Relaxed structures from a DFT study of these cases:
- the Ru-O pair (Ru on Cu's site and interstitial O) in Cu (Fm-3m); 108-site supercell
- Ru on Cu's site in Cu (Fm-3m); 108-site supercell
- interstitial O in Cu (Fm-3m); 108-site supercell

They can include metastable forms, forms that only their symmetry keeps from distorting, and reference structures, such as a clean host or a free molecule. Many lattices were held, and may come from another functional. Learned potentials proposed many of the starting structures, and made any amorphous part.

A supercell with Ru in place of Cu and interstitial O (107 Cu, 1 O and 1 Ru atoms), relaxed in r2SCAN:
109
Lattice="0 0 10.7158 10.7158 0 0 0 10.7158 0" pbc="T T T"
Cu 1.786 0 1.789
Cu 5.163 0 1.768
Cu 9.125 0 1.768
Cu 0.035 1.821 1.791
Cu 3.537 1.821 1.791
Cu 7.144 1.981 1.768
Cu 1.786 3.588 1.793
Cu 5.323 3.607 1.791
Cu 8.965 3.607 1.791
Cu 0.016 5.358 1.793
Cu 3.556 5.358 1.793
Cu 7.144 5.358 1.789
Cu 1.786 7.128 1.793
Cu 5.323 7.109 1.791
Cu 8.965 7.109 1.791
Cu 7.144 8.735 1.768
Cu 0.035 8.895 1.791
Cu 3.537 8.895 1.791
O 7.144 0 1.868
Cu 0.023 0 3.598
Cu 3.549 0 3.598
Cu 1.786 1.797 3.59
Cu 5.335 1.809 3.597
Cu 8.953 1.809 3.597
Cu 0.01 3.582 3.585
Cu 3.562 3.582 3.585
Cu 7.144 3.595 3.598
Cu 1.786 5.358 3.581
Cu 5.347 5.358 3.59
Cu 8.941 5.358 3.59
Cu 0.01 7.133 3.585
Cu 3.562 7.133 3.585
Cu 7.144 7.121 3.598
Cu 1.786 8.919 3.59
Cu 5.335 8.907 3.597
Cu 8.953 8.907 3.597
Cu 7.144 0 3.813
Cu 1.786 0 5.36
Cu 5.319 0 5.401
Cu 8.969 0 5.401
Cu 0.01 1.797 5.37
Cu 3.562 1.797 5.37
Cu 7.144 1.825 5.401
Cu 1.786 3.581 5.359
Cu 5.347 3.581 5.37
Cu 8.941 3.581 5.37
Cu 0.009 5.358 5.359
Cu 3.563 5.358 5.359
Cu 7.144 5.358 5.36
Cu 1.786 7.135 5.359
Cu 5.347 7.134 5.37
Cu 8.941 7.134 5.37
Cu 0.01 8.919 5.37
Cu 3.562 8.919 5.37
Cu 7.144 8.891 5.401
Cu 0.028 0 7.139
Cu 3.544 0 7.139
Cu 1.786 1.799 7.134
Cu 5.34 1.804 7.147
Cu 8.948 1.804 7.147
Cu 0.011 3.583 7.136
Cu 3.561 3.583 7.136
Cu 7.144 3.6 7.139
Cu 1.786 5.358 7.133
Cu 5.345 5.358 7.134
Cu 8.943 5.358 7.134
Cu 0.011 7.133 7.136
Cu 3.561 7.133 7.136
Cu 7.144 7.116 7.139
Cu 1.786 8.917 7.134
Cu 5.34 8.911 7.147
Cu 8.948 8.911 7.147
Cu 7.144 0 7.155
Cu 1.786 0 8.913
Cu 5.308 0 8.885
Cu 8.98 0 8.885
Cu 0.025 1.803 8.911
Cu 3.547 1.803 8.911
Cu 7.144 1.836 8.885
Cu 1.786 3.586 8.915
Cu 5.34 3.597 8.911
Cu 8.947 3.597 8.911
Cu 0.014 5.358 8.915
Cu 3.558 5.358 8.915
Cu 7.144 5.358 8.913
Cu 1.786 7.13 8.915
Cu 5.34 7.119 8.911
Cu 8.947 7.119 8.911
Cu 0.025 8.912 8.911
Cu 3.547 8.912 8.911
Cu 7.144 8.88 8.885
Ru 7.144 0 10.586
Cu 0.037 0 10.683
Cu 3.535 0 10.683
Cu 1.786 1.805 10.704
Cu 5.31 1.834 10.685
Cu 8.978 1.834 10.685
Cu 0.018 3.59 10.704
Cu 3.554 3.59 10.704
Cu 7.144 3.609 10.683
Cu 1.786 5.358 10.709
Cu 5.339 5.358 10.704
Cu 8.949 5.358 10.704
Cu 0.018 7.126 10.704
Cu 3.554 7.126 10.704
Cu 7.144 7.107 10.683
Cu 1.786 8.911 10.704
Cu 5.31 8.882 10.685
Cu 8.978 8.882 10.685

A supercell with Ru in place of Cu and interstitial O (107 Cu, 1 O and 1 Ru atoms), relaxed in r2SCAN:
109
Lattice="0 0 10.7158 10.7158 0 0 0 10.7158 0" pbc="T T T"
Cu 1.811 0.026 1.789
Cu 5.312 0.026 1.809
Cu 8.968 0.204 1.824
Cu 0.044 1.83 1.791
Cu 3.564 1.803 1.79
Cu 7.118 1.831 1.809
Cu 1.801 3.58 1.788
Cu 5.341 3.58 1.79
Cu 8.936 3.58 1.792
Cu 0.03 5.331 1.79
Cu 3.564 5.343 1.788
Cu 7.118 5.333 1.789
Cu 8.938 6.975 1.795
Cu 1.812 7.114 1.79
Cu 5.313 7.1 1.791
Cu 0.168 8.921 1.795
Cu 3.564 8.924 1.792
Cu 6.94 8.892 1.824
O 8.903 8.957 1.759
Cu 0.029 0.026 3.601
Cu 3.564 0.014 3.591
Cu 7.122 0.022 3.601
Cu 1.798 1.802 3.585
Cu 5.342 1.802 3.589
Cu 8.935 1.83 3.616
Cu 0.017 3.577 3.589
Cu 3.569 3.575 3.581
Cu 7.129 3.58 3.591
Cu 1.796 5.348 3.584
Cu 5.342 5.346 3.585
Cu 8.934 5.331 3.602
Cu 0.026 7.118 3.598
Cu 3.567 7.127 3.589
Cu 7.118 7.114 3.601
Cu 1.812 8.926 3.602
Cu 5.313 8.925 3.616
Cu 8.938 8.921 3.74
Cu 1.795 0.01 5.367
Cu 5.344 0.011 5.371
Cu 8.933 0.026 5.383
Cu 0.014 1.802 5.37
Cu 3.567 1.798 5.365
Cu 7.133 1.8 5.371
Cu 1.793 3.575 5.365
Cu 5.345 3.577 5.365
Cu 8.932 3.58 5.373
Cu 0.012 5.348 5.368
Cu 7.134 5.349 5.367
Cu 3.568 5.351 5.365
Cu 1.796 7.132 5.368
Cu 5.342 7.13 5.37
Cu 8.934 7.114 5.384
Cu 0.03 8.926 5.384
Cu 3.564 8.927 5.373
Cu 7.118 8.927 5.383
Cu 0.019 0.014 7.136
Cu 3.566 0.009 7.137
Cu 7.132 0.012 7.144
Cu 1.793 1.798 7.139
Cu 5.343 1.801 7.133
Cu 8.934 1.803 7.136
Cu 0.009 3.575 7.141
Cu 3.568 3.576 7.14
Cu 7.135 3.578 7.137
Cu 8.932 5.343 7.136
Cu 1.793 5.351 7.14
Cu 5.345 5.351 7.139
Cu 0.017 7.127 7.139
Cu 3.569 7.135 7.141
Cu 7.129 7.125 7.136
Cu 1.801 8.927 7.136
Cu 5.341 8.925 7.136
Cu 8.936 8.924 7.136
Cu 1.799 0.011 8.916
Cu 5.328 0.009 8.9
Cu 8.953 0.026 8.884
Cu 0.017 1.802 8.914
Cu 3.561 1.801 8.915
Cu 7.135 1.816 8.9
Cu 1.793 3.577 8.917
Cu 5.343 3.583 8.915
Cu 8.934 3.58 8.913
Cu 0.014 5.346 8.914
Cu 7.133 5.345 8.916
Cu 3.567 5.351 8.917
Cu 1.798 7.13 8.914
Cu 5.342 7.126 8.914
Cu 8.935 7.1 8.885
Cu 0.044 8.925 8.885
Cu 3.564 8.925 8.913
Cu 7.118 8.907 8.884
Cu 8.968 8.892 10.512
Cu 0.029 0.022 10.694
Cu 3.572 0.012 10.704
Ru 7.12 0.024 10.692
Cu 1.799 1.8 10.705
Cu 5.328 1.816 10.706
Cu 8.953 1.831 10.69
Cu 0.019 3.58 10.701
Cu 3.566 3.578 10.707
Cu 7.132 3.572 10.704
Cu 1.795 5.349 10.706
Cu 5.344 5.345 10.705
Cu 8.933 5.333 10.69
Cu 0.029 7.114 10.69
Cu 3.564 7.125 10.701
Cu 7.122 7.115 10.694
Cu 1.811 8.927 10.69
Cu 5.312 8.907 10.69

A supercell with Ru in place of Cu and interstitial O (107 Cu, 1 O and 1 Ru atoms), relaxed in r2SCAN:
109
Lattice="0 0 10.7158 10.7158 0 0 0 10.7158 0" pbc="T T T"
Ru 7.188 0 0.027
Cu 10.683 0 0.033
Cu 1.761 1.809 0.026
Cu 5.366 1.825 0.022
Cu 8.951 1.825 0.014
Cu 3.569 3.604 0.028
Cu 7.156 3.588 0.01
Cu 10.714 3.592 0.01
Cu 1.778 5.358 0.012
Cu 5.369 5.358 0.014
Cu 8.935 5.358 0.009
Cu 3.569 7.112 0.028
Cu 7.156 7.128 0.01
Cu 10.714 7.123 0.01
Cu 1.761 8.907 0.026
Cu 5.366 8.891 0.022
Cu 8.951 8.891 0.014
Cu 3.578 0 0.187
Cu 1.754 0 1.816
Cu 5.372 0 1.834
Cu 8.958 0 1.833
Cu 3.565 1.819 1.82
Cu 7.158 1.816 1.819
Cu 10.71 1.802 1.804
Cu 1.777 3.587 1.8
Cu 5.364 3.589 1.803
Cu 8.937 3.587 1.801
Cu 3.57 5.358 1.801
Cu 7.154 5.358 1.798
Cu 10.714 5.358 1.799
Cu 1.777 7.129 1.8
Cu 5.364 7.126 1.803
Cu 8.937 7.128 1.801
Cu 3.565 8.896 1.82
Cu 7.158 8.899 1.819
Cu 10.71 8.914 1.804
Cu 3.564 0 3.579
Cu 7.156 0 3.576
Cu 10.714 0 3.586
Cu 1.773 1.801 3.576
Cu 5.364 1.805 3.576
Cu 8.936 1.8 3.582
Cu 3.57 3.587 3.576
Cu 7.152 3.588 3.58
Cu 10.714 3.583 3.575
Cu 1.781 5.358 3.573
Cu 5.362 5.358 3.577
Cu 8.936 5.358 3.577
Cu 3.57 7.128 3.576
Cu 7.152 7.128 3.58
Cu 10.714 7.133 3.575
Cu 1.773 8.915 3.576
Cu 5.364 8.911 3.576
Cu 8.936 8.916 3.582
Cu 1.763 0 5.336
Cu 5.385 0 5.326
Cu 8.928 0 5.343
Cu 3.568 1.817 5.331
Cu 7.153 1.8 5.347
Cu 10.708 1.801 5.348
Cu 1.778 3.585 5.346
Cu 5.365 3.588 5.347
Cu 3.57 5.358 5.345
Cu 10.714 5.358 5.349
Cu 1.778 7.131 5.346
Cu 5.365 7.128 5.347
Cu 3.568 8.898 5.331
Cu 7.153 8.916 5.347
Cu 10.708 8.915 5.348
Cu 8.934 3.585 5.35
Cu 7.154 5.358 5.352
Cu 8.934 7.131 5.35
Cu 3.584 0 6.966
Cu 7.171 0 7.111
Cu 10.686 0 7.099
Cu 1.762 1.811 7.115
Cu 5.376 1.817 7.112
Cu 8.932 1.806 7.123
Cu 3.57 3.603 7.113
Cu 7.156 3.589 7.13
Cu 10.709 3.586 7.13
Cu 1.776 5.358 7.127
Cu 5.368 5.358 7.126
Cu 8.936 5.358 7.132
Cu 3.57 7.113 7.113
Cu 7.156 7.127 7.13
Cu 10.709 7.129 7.13
Cu 1.762 8.905 7.115
Cu 5.376 8.899 7.112
Cu 8.932 8.91 7.123
Cu 1.574 0 8.922
O 3.527 0 8.935
Cu 5.499 0 8.9
Cu 8.959 0 8.904
Cu 7.168 1.826 8.912
Cu 10.689 1.828 8.924
Cu 3.563 1.969 8.924
Cu 1.757 3.605 8.926
Cu 5.381 3.606 8.925
Cu 8.932 3.593 8.924
Cu 3.57 5.358 8.926
Cu 7.156 5.358 8.927
Cu 10.707 5.358 8.925
Cu 1.757 7.111 8.926
Cu 5.381 7.11 8.925
Cu 8.932 7.123 8.924
Cu 3.563 8.746 8.924
Cu 7.168 8.89 8.912
Cu 10.689 8.888 8.924
